Relaxed structures: SnS2 on WTeSe

In the stack, the two sheets are strained by up to about 3% to share a cell.

The stack (S24Se13Sn12Te13W13), relaxed in r2SCAN+rVV10:
75
Lattice="12.4993 0 0 -6.2496 10.8247 0 0 0 23.8731" pbc="T T F"
Te 5.288 0.278 7.018
Te 8.653 1.111 7.019
Te -0.481 1.943 7.019
Te 2.885 2.775 7.019
Te 6.25 3.608 7.019
Te 9.615 4.441 7.019
Te 0.481 5.273 7.018
Te 3.846 6.106 7.019
Te 7.211 6.939 7.019
Te -1.923 7.772 7.018
Te 1.442 8.604 7.018
Te 4.807 9.437 7.019
Te -4.327 10.27 7.019
W 0 0 8.858
W 3.366 0.833 8.857
W 6.732 1.666 8.856
W 10.096 2.498 8.858
W 0.961 3.33 8.857
W 4.327 4.163 8.857
W 7.691 4.997 8.857
W -1.444 5.829 8.855
W 1.923 6.66 8.855
W 5.288 7.494 8.857
W -3.847 8.328 8.856
W -0.48 9.16 8.854
W 2.885 9.992 8.857
Se -1.924 7.775 10.446
Se 1.443 8.6 10.448
Se 5.293 0.279 10.45
Se 8.655 1.109 10.455
Se -0.482 1.943 10.458
Se 2.886 2.776 10.456
Se 6.251 3.609 10.459
Se 9.611 4.443 10.455
Se 0.477 5.272 10.451
Se 3.845 6.103 10.457
Se 7.21 6.941 10.455
Se 4.808 9.435 10.457
Se -4.325 10.273 10.454
S 4.471 0.168 13.926
S 10.725 0.172 13.92
S 1.352 1.972 13.921
S 7.599 1.975 13.922
S -1.77 3.777 13.922
S 4.476 3.779 13.92
S 1.356 5.584 13.925
S 7.602 5.579 13.921
S -1.771 7.382 13.93
S 4.478 7.388 13.922
S -4.9 9.186 13.923
S 1.35 9.195 13.929
Sn 0.31 0.171 15.406
Sn 6.56 0.17 15.407
Sn 3.434 1.974 15.406
Sn 9.685 1.973 15.406
Sn 0.309 3.778 15.406
Sn 6.56 3.779 15.405
Sn -2.816 5.582 15.407
Sn 3.434 5.582 15.406
Sn 0.31 7.386 15.408
Sn 6.56 7.387 15.405
Sn -2.815 9.192 15.408
Sn 3.436 9.191 15.407
S 2.392 0.17 16.888
S 8.644 0.17 16.888
S -0.732 1.974 16.889
S 5.517 1.974 16.889
S 2.393 3.778 16.889
S 8.644 3.778 16.889
S -0.731 5.581 16.888
S 5.518 5.582 16.887
S -3.857 7.387 16.889
S 2.393 7.388 16.889
S -0.732 9.191 16.89
S 5.518 9.192 16.89
